Relaxed point defects in Zr6Ga2C (P21/c)

Each is one defect in a periodic cell, named by the atoms that it adds and removes. Nearby atoms may have rearranged, and its site needn't be the most stable one. Unless it was free, the lattice is the bulk crystal's, which may come from another functional.

Mn in place of one C atom (C7Ga16MnZr48, net moment 2.7 μB), relaxed in r2SCAN:
72
Lattice="-11.5834 0 0.0138 -5.5952 7.0729 8.7165 22.7737 0 -17.4467" pbc="T T T"
Mn 11.733 0.082 -16.801
Zr 16.372 0.204 -15.253
Zr 10.282 0.223 -14.866
Zr 7.54 1.42 -13.507
Zr 13.33 1.428 -13.548
C 14.188 3.538 -13.074
Zr 16.122 2.358 -12.68
Zr 10.325 2.384 -12.646
Ga 14.614 0.788 -10.971
Ga 8.845 0.769 -10.94
Zr 7.734 3.307 -10.889
Zr 13.538 3.341 -10.871
Ga 16.697 4.329 -10.862
Ga 10.905 4.346 -10.845
Zr 4.736 2.078 -9.17
Zr 10.507 2.118 -9.158
Zr 9.387 5.965 -9.132
Zr 15.303 5.836 -9.012
C 11.369 0.005 -8.757
Zr 1.728 1.175 -8.343
Zr 7.522 1.163 -8.321
Zr 6.522 4.652 -8.348
Zr 12.219 4.942 -8.331
Ga 0.26 2.727 -6.599
Ga 6 2.673 -6.55
Zr 3.364 3.683 -6.59
Zr 9.253 3.769 -6.583
Ga 8.123 6.345 -6.621
Zr -0.85 0.17 -6.522
Zr 4.956 0.151 -6.494
Ga 2.195 6.239 -6.468
Zr 6.629 4.748 -4.857
Zr -3.831 1.429 -4.763
Zr 1.915 1.39 -4.765
Zr 0.779 4.684 -4.771
C 2.776 3.505 -4.405
C 8.57 3.551 -4.381
Zr -1.052 2.326 -3.951
Zr 4.748 2.354 -4.005
Zr 9.397 5.676 -3.978
Zr 3.572 5.617 -3.9
Ga 3.318 0.818 -2.271
Zr 6.381 6.903 -2.276
Zr -3.619 3.328 -2.154
Zr 2.145 3.398 -2.211
Ga -0.507 4.342 -2.16
Ga 5.356 4.342 -2.203
Zr 0.612 6.864 -2.238
Ga -2.464 0.772 -2.135
Zr -6.515 2.124 -0.49
Zr -0.778 2.21 -0.422
Zr 3.829 5.847 -0.422
Zr -1.964 5.892 -0.408
C -0.012 7.056 -0.011
Zr -3.792 1.138 0.41
Zr -9.236 1.662 0.367
Zr -4.946 4.976 0.39
Zr 0.831 4.959 0.429
Ga -11.199 2.665 2.114
Ga -5.268 2.762 2.096
Zr -2.211 3.729 2.131
Zr -7.836 3.823 2.201
Ga -9.079 6.297 2.25
Ga -3.281 6.289 2.21
Zr -10.523 4.676 3.942
Zr -4.784 4.744 3.949
C -2.831 3.55 4.345
Zr -7.755 5.675 4.829
Zr -1.989 5.651 4.787
Zr -10.724 6.868 6.487
Zr -4.862 6.854 6.58
C -11.358 7.06 8.694

Ta in place of one Zr atom (C8Ga16TaZr47, net moment 7 μB), relaxed in r2SCAN:
72
Lattice="-11.5834 0 0.0138 -5.5952 7.0729 8.7165 22.7737 0 -17.4467" pbc="T T T"
Zr 10.583 0.206 -15.199
Zr 16.35 0.21 -15.205
Zr 7.557 1.437 -13.499
Zr 13.349 1.416 -13.528
Zr 10.359 2.359 -12.678
Zr 16.134 2.362 -12.687
Ga 14.649 0.793 -10.952
Ga 8.862 0.793 -10.949
Zr 7.765 3.341 -10.855
Zr 13.555 3.345 -10.878
Ga 16.711 4.331 -10.858
Ga 10.923 4.328 -10.841
Zr 4.754 2.124 -9.139
Zr 10.554 2.114 -9.15
Zr 9.42 5.913 -9.089
Zr 15.276 5.931 -9.106
C -0.191 0.003 -8.702
C 5.596 0.011 -8.719
Zr 1.76 1.181 -8.308
Zr 7.547 1.186 -8.317
Zr 6.459 4.954 -8.297
Zr 12.247 4.978 -8.299
Ga 0.274 2.764 -6.585
Ga 6.062 2.753 -6.583
Zr 3.436 3.741 -6.556
Zr 9.217 3.738 -6.584
Zr -0.819 0.212 -6.483
Zr 4.971 0.199 -6.499
Ga 2.35 6.295 -6.475
Ga 8.113 6.31 -6.522
Zr -3.833 1.419 -4.774
Zr 1.954 1.423 -4.773
Zr 6.63 4.723 -4.762
Zr 0.855 4.717 -4.749
C 8.586 3.546 -4.373
C 2.788 3.531 -4.332
Zr -1.046 2.365 -3.957
Zr 9.426 5.665 -3.953
Zr 4.74 2.357 -3.935
Zr 3.636 5.636 -3.908
Ga -2.529 0.79 -2.22
Ga 3.247 0.78 -2.202
Zr 0.628 6.895 -2.221
Zr 6.429 6.863 -2.223
Zr 2.149 3.296 -2.086
Zr -3.614 3.35 -2.143
Ga -0.466 4.34 -2.143
Ga 5.332 4.304 -2.105
Zr -6.692 2.092 -0.38
Zr -0.811 2.132 -0.448
Zr -1.948 5.896 -0.398
Zr 3.848 5.909 -0.401
C -11.527 0.028 0.023
C -5.784 0.004 0.011
Ta -9.682 1.092 0.368
Zr -3.841 1.182 0.41
Zr -4.942 4.965 0.438
Zr 0.846 4.971 0.413
Ga -11.044 2.73 2.077
Ga -5.341 2.758 2.136
Zr -8.011 3.684 2.117
Zr -2.126 3.734 2.144
Ga -9.04 6.279 2.231
Ga -3.247 6.285 2.233
Zr -10.546 4.708 3.949
Zr -4.734 4.716 3.957
C -14.373 3.54 4.372
C -8.589 3.532 4.35
Zr -7.753 5.643 4.784
Zr -1.948 5.652 4.796
Zr -10.763 6.878 6.501
Zr -4.951 6.879 6.492

Ta in place of one Ga atom (C8Ga15TaZr48, net moment 6.3 μB), relaxed in r2SCAN:
72
Lattice="-11.5834 0 0.0138 -5.5952 7.0729 8.7165 22.7737 0 -17.4467" pbc="T T T"
Zr 10.558 0.241 -15.231
Zr 16.339 0.195 -15.235
Zr 7.568 1.433 -13.551
Zr 13.347 1.419 -13.52
C 14.167 3.536 -13.077
Zr 16.117 2.367 -12.695
Zr 10.329 2.306 -12.636
Ta 8.818 0.586 -10.96
Ga 14.642 0.791 -10.954
Zr 7.783 3.21 -10.866
Zr 13.558 3.34 -10.866
Ga 16.745 4.306 -10.857
Ga 10.927 4.318 -10.838
Zr 10.474 2.076 -9.158
Zr 4.686 2.15 -9.099
Zr 9.426 5.902 -9.139
Zr 15.229 5.89 -9.143
C 5.538 0.027 -8.686
Zr 1.74 1.186 -8.296
Zr 7.512 1.154 -8.324
Zr 6.428 4.965 -8.288
Zr 12.21 4.955 -8.302
Ga 6.069 2.749 -6.581
Ga 0.268 2.761 -6.566
Zr 3.436 3.73 -6.573
Zr 9.233 3.761 -6.581
Zr -0.798 0.182 -6.454
Zr 4.934 0.204 -6.467
Ga 2.337 6.277 -6.542
Ga 8.121 6.29 -6.511
Zr -3.812 1.435 -4.776
Zr 1.963 1.437 -4.778
Zr 0.876 4.747 -4.753
Zr 6.674 4.705 -4.758
C -2.966 3.544 -4.351
C 2.797 3.541 -4.356
Zr -1.021 2.375 -3.951
Zr 4.762 2.36 -3.958
Zr 3.765 5.615 -4.038
Zr 9.459 5.663 -3.953
Ga -2.521 0.779 -2.235
Ga 3.243 0.799 -2.238
Zr 6.41 6.893 -2.197
Zr 0.493 6.961 -2.225
Zr -3.589 3.331 -2.129
Zr 2.206 3.383 -2.141
Ga -0.448 4.336 -2.119
Ga 5.376 4.307 -2.127
Zr -6.645 2.105 -0.424
Zr -0.855 2.128 -0.417
Zr -1.978 5.897 -0.386
Zr 3.893 5.874 -0.341
C -0.01 0.006 -0.013
C -5.766 7.067 0.046
Zr -9.641 1.184 0.395
Zr -3.849 1.18 0.389
Zr -4.926 4.949 0.439
Zr 0.826 5.006 0.428
Ga -5.343 2.745 2.128
Ga -11.094 2.781 2.125
Zr -7.976 3.736 2.14
Zr -2.137 3.757 2.156
Ga -3.28 6.294 2.244
Ga -9.05 6.293 2.262
Zr -10.553 4.718 3.978
Zr -4.745 4.7 3.967
C -2.796 3.56 4.343
Zr -7.74 5.64 4.788
Zr -1.953 5.653 4.797
Zr -10.758 6.874 6.494
Zr -4.986 6.89 6.483
C -11.392 7.068 8.711

Ta in place of one C atom (C7Ga16TaZr48, net moment 0.5 μB), relaxed in r2SCAN:
72
Lattice="-11.5834 0 0.0138 -5.5952 7.0729 8.7165 22.7737 0 -17.4467" pbc="T T T"
Ta 11.614 0.011 -16.684
Zr 16.425 0.196 -15.247
Zr 10.081 0.375 -14.741
Zr 13.296 1.394 -13.572
Zr 7.536 1.427 -13.496
C 14.175 3.518 -13.099
Zr 16.106 2.356 -12.706
Zr 10.316 2.421 -12.61
Ga 14.614 0.782 -10.989
Ga 8.845 0.772 -10.93
Zr 7.731 3.295 -10.902
Zr 13.524 3.326 -10.898
Ga 16.702 4.327 -10.891
Ga 10.916 4.365 -10.845
Zr 4.725 2.076 -9.185
Zr 10.506 2.125 -9.16
Zr 9.427 5.972 -9.136
Zr 15.225 5.751 -9.041
C 11.372 0.011 -8.755
Zr 6.589 4.543 -8.407
Zr 1.735 1.183 -8.347
Zr 7.52 1.165 -8.32
Zr 12.237 4.917 -8.334
Ga 0.274 2.713 -6.594
Zr 3.398 3.708 -6.554
Zr 9.273 3.74 -6.578
Ga 8.229 6.318 -6.615
Zr -0.849 0.172 -6.525
Zr 4.943 0.163 -6.501
Ga 6.005 2.678 -6.541
Ga 2.132 6.214 -6.446
Zr 6.596 4.815 -4.906
Zr -3.834 1.416 -4.771
Zr 1.93 1.385 -4.766
Zr 0.775 4.656 -4.756
C 2.773 3.495 -4.384
C 8.545 3.551 -4.39
Zr -1.065 2.321 -3.96
Zr 4.761 2.368 -3.992
Zr 9.38 5.663 -3.984
Zr 3.547 5.596 -3.843
Ga 3.339 0.819 -2.268
Zr 0.604 6.884 -2.252
Zr 6.373 6.919 -2.275
Zr -3.626 3.305 -2.173
Zr 2.144 3.38 -2.192
Ga 5.384 4.35 -2.2
Ga -0.499 4.372 -2.187
Ga -2.427 0.751 -2.136
Zr -6.477 2.119 -0.493
Zr -0.794 2.294 -0.455
Zr 3.84 5.846 -0.421
Zr -1.962 5.901 -0.415
C -0.014 7.068 -0.019
Zr -3.725 1.138 0.442
Zr -9.21 1.653 0.366
Zr -4.931 4.981 0.385
Zr 0.832 4.977 0.418
Ga -11.189 2.679 2.097
Ga -5.266 2.774 2.09
Zr -2.204 3.743 2.144
Zr -7.849 3.813 2.175
Ga -9.075 6.293 2.24
Ga -3.285 6.294 2.207
Zr -10.53 4.681 3.929
Zr -4.786 4.758 3.954
C -2.841 3.574 4.354
Zr -7.763 5.658 4.806
Zr -1.982 5.663 4.787
Zr -10.683 6.87 6.509
Zr -4.851 6.865 6.563
C -11.32 7.062 8.708

Os in place of one Zr atom (C8Ga16OsZr47, net moment 5 μB), relaxed in r2SCAN:
72
Lattice="-11.5834 0 0.0138 -5.5952 7.0729 8.7165 22.7737 0 -17.4467" pbc="T T T"
C 11.227 0.009 -17.391
Zr 10.618 0.192 -15.191
Zr 16.364 0.179 -15.182
Zr 7.558 1.435 -13.495
Zr 13.348 1.409 -13.473
Zr 10.372 2.342 -12.688
Zr 16.13 2.363 -12.696
Ga 8.86 0.8 -10.941
Ga 14.649 0.807 -10.927
Zr 7.762 3.35 -10.855
Zr 13.55 3.359 -10.882
Ga 16.708 4.336 -10.867
Ga 10.902 4.332 -10.831
Zr 4.763 2.132 -9.131
Zr 10.556 2.114 -9.143
Zr 15.3 5.944 -9.107
Zr 9.362 5.981 -9.073
C -0.18 0.004 -8.69
C 5.602 0.017 -8.711
Zr 1.766 1.181 -8.297
Zr 7.548 1.196 -8.312
Zr 6.477 4.93 -8.291
Zr 12.245 4.993 -8.308
Ga 0.266 2.775 -6.588
Ga 6.063 2.761 -6.571
Zr 9.225 3.796 -6.591
Zr -0.807 0.21 -6.474
Zr 4.987 0.2 -6.481
Zr 3.435 3.747 -6.547
Ga 2.363 6.301 -6.483
Ga 8.068 6.382 -6.55
Zr -3.828 1.432 -4.765
Zr 1.935 1.422 -4.772
Zr 0.846 4.726 -4.753
Zr 6.626 4.764 -4.772
C 8.593 3.571 -4.382
C 2.775 3.533 -4.324
Zr -1.042 2.361 -3.956
Zr 4.727 2.374 -3.932
Zr 3.623 5.634 -3.886
Zr 9.429 5.686 -3.944
Ga 3.264 0.764 -2.257
Ga -2.55 0.804 -2.21
Zr -3.6 3.375 -2.155
Zr 6.435 6.847 -2.214
Zr 0.625 6.902 -2.221
Zr 2.12 3.249 -2.077
Ga -0.469 4.334 -2.135
Ga 5.33 4.285 -2.081
Zr -0.762 2.098 -0.463
Zr -1.936 5.899 -0.385
Zr 3.855 5.917 -0.394
Zr -6.796 2.062 -0.348
C -5.814 0.015 0.01
Os -9.668 0.994 0.208
Zr -3.862 1.18 0.398
Zr -4.94 4.96 0.446
Zr 0.863 4.986 0.414
Ga -10.97 2.686 2.008
Ga -5.362 2.745 2.129
Zr -8.045 3.676 2.116
Zr -2.096 3.698 2.13
Ga -9.032 6.289 2.239
Ga -3.228 6.272 2.231
Zr -10.547 4.681 3.926
Zr -4.729 4.7 3.941
C -2.791 3.527 4.345
C -8.581 3.543 4.351
Zr -1.951 5.632 4.784
Zr -7.754 5.654 4.789
Zr -10.784 6.884 6.492
Zr -4.902 6.883 6.55

Os in place of one Ga atom (C8Ga15OsZr48, net moment 5.9 μB), relaxed in r2SCAN:
72
Lattice="-11.5834 0 0.0138 -5.5952 7.0729 8.7165 22.7737 0 -17.4467" pbc="T T T"
Zr 10.556 0.216 -15.236
Zr 16.361 0.18 -15.222
Zr 7.555 1.451 -13.561
Zr 13.338 1.396 -13.506
C 14.163 3.523 -13.096
Zr 16.111 2.368 -12.706
Zr 10.325 2.26 -12.578
Os 8.747 0.77 -10.974
Ga 14.673 0.787 -10.955
Zr 7.784 3.227 -10.878
Zr 13.54 3.321 -10.874
Ga 16.736 4.299 -10.86
Ga 10.935 4.333 -10.849
Zr 10.524 2.072 -9.182
Zr 4.702 2.148 -9.088
Zr 9.446 5.891 -9.123
Zr 15.227 5.884 -9.141
C -0.157 0.001 -8.673
C 5.574 0.017 -8.691
C 11.394 7.057 -8.728
Zr 1.77 1.184 -8.289
Zr 7.521 1.183 -8.308
Zr 12.235 4.943 -8.301
Zr 6.435 4.959 -8.295
Ga 0.27 2.747 -6.567
Ga 6.073 2.759 -6.576
Zr 9.231 3.736 -6.585
Zr -0.813 0.197 -6.478
Zr 4.947 0.203 -6.471
Zr 3.451 3.755 -6.549
Ga 2.327 6.286 -6.513
Ga 8.132 6.276 -6.509
Zr -3.819 1.431 -4.772
Zr 1.984 1.446 -4.772
Zr 0.878 4.714 -4.756
Zr 6.662 4.717 -4.756
C -2.974 3.54 -4.351
C 2.812 3.577 -4.332
Zr 4.768 2.366 -3.95
Zr 9.455 5.653 -3.951
Zr -1.029 2.371 -3.946
Zr 3.706 5.735 -3.921
Ga -2.522 0.78 -2.234
Ga 3.252 0.787 -2.232
Zr 6.454 6.857 -2.2
Zr 0.588 6.959 -2.204
Zr -3.616 3.34 -2.13
Zr 2.218 3.372 -2.119
Ga -0.426 4.34 -2.123
Ga 5.335 4.308 -2.105
Zr 3.859 6.018 -0.485
Zr -6.639 2.088 -0.418
Zr -0.851 2.118 -0.427
Zr -1.957 5.893 -0.393
Zr -9.641 1.164 0.393
Zr -3.842 1.185 0.393
Zr -4.933 4.963 0.45
Zr 0.821 4.979 0.455
Ga -11.096 2.746 2.134
Ga -5.362 2.749 2.122
Zr -7.988 3.744 2.125
Zr -2.116 3.757 2.161
Ga -9.041 6.296 2.244
Ga -3.267 6.291 2.252
Zr -10.552 4.707 3.955
Zr -4.748 4.702 3.956
C -2.786 3.551 4.347
Zr -7.744 5.63 4.785
Zr -1.948 5.65 4.797
Zr -10.747 6.87 6.496
Zr -4.98 6.875 6.472
C -5.603 7.069 8.7

Os in place of one C atom (C7Ga16OsZr48, net moment 1.3 μB), relaxed in r2SCAN:
72
Lattice="-11.5834 0 0.0138 -5.5952 7.0729 8.7165 22.7737 0 -17.4467" pbc="T T T"
Os 11.586 0.014 -17.048
Zr 16.339 0.212 -15.261
Zr 10.339 0.245 -14.823
Zr 7.54 1.417 -13.501
Zr 13.34 1.448 -13.523
C 14.197 3.548 -13.058
Zr 16.125 2.33 -12.694
Zr 10.333 2.399 -12.63
Ga 14.602 0.79 -10.961
Ga 8.857 0.76 -10.943
Zr 7.74 3.287 -10.899
Zr 13.553 3.354 -10.855
Ga 16.699 4.282 -10.875
Ga 10.91 4.355 -10.825
Zr 4.727 2.062 -9.163
Zr 10.491 2.127 -9.143
Zr 15.308 5.841 -9.062
Zr 9.393 5.987 -9.124
C 11.367 0.009 -8.76
Zr 1.724 1.171 -8.344
Zr 7.519 1.158 -8.32
Zr 6.584 4.548 -8.344
Zr 12.223 4.957 -8.304
Ga 0.267 2.727 -6.6
Zr 3.364 3.689 -6.578
Zr 9.285 3.812 -6.569
Ga 8.062 6.369 -6.645
Zr 4.954 0.121 -6.491
Zr -0.841 0.167 -6.519
Ga 5.968 2.642 -6.534
Ga 2.239 6.252 -6.457
Zr 6.623 4.728 -4.859
Zr -3.825 1.445 -4.778
Zr 1.921 1.387 -4.777
Zr 0.771 4.699 -4.781
C 2.769 3.5 -4.406
C 8.571 3.563 -4.383
Zr 4.745 2.349 -3.995
Zr 9.39 5.679 -3.954
Zr -1.05 2.333 -3.948
Zr 3.561 5.6 -3.882
Ga 3.314 0.822 -2.263
Zr 6.366 6.905 -2.282
Ga -2.49 0.781 -2.168
Zr -3.627 3.321 -2.159
Zr 2.131 3.384 -2.214
Ga -0.5 4.35 -2.168
Ga 5.361 4.342 -2.202
Zr 0.618 6.862 -2.236
Zr -6.514 2.129 -0.491
Zr -0.806 2.244 -0.417
Zr 3.83 5.838 -0.417
Zr -1.961 5.885 -0.407
C -0.01 7.045 -0.008
Zr -3.79 1.138 0.418
Zr -9.218 1.685 0.432
Zr -4.948 4.976 0.389
Zr 0.85 4.954 0.421
Ga -11.199 2.72 2.144
Ga -5.259 2.758 2.093
Zr -2.208 3.733 2.142
Zr -7.813 3.847 2.222
Ga -3.288 6.283 2.209
Ga -9.077 6.305 2.257
Zr -4.783 4.732 3.949
Zr -10.51 4.699 3.971
C -2.825 3.55 4.347
Zr -1.98 5.649 4.787
Zr -7.737 5.682 4.832
Zr -4.864 6.84 6.524
Zr -10.73 6.875 6.495
C -11.346 7.072 8.699
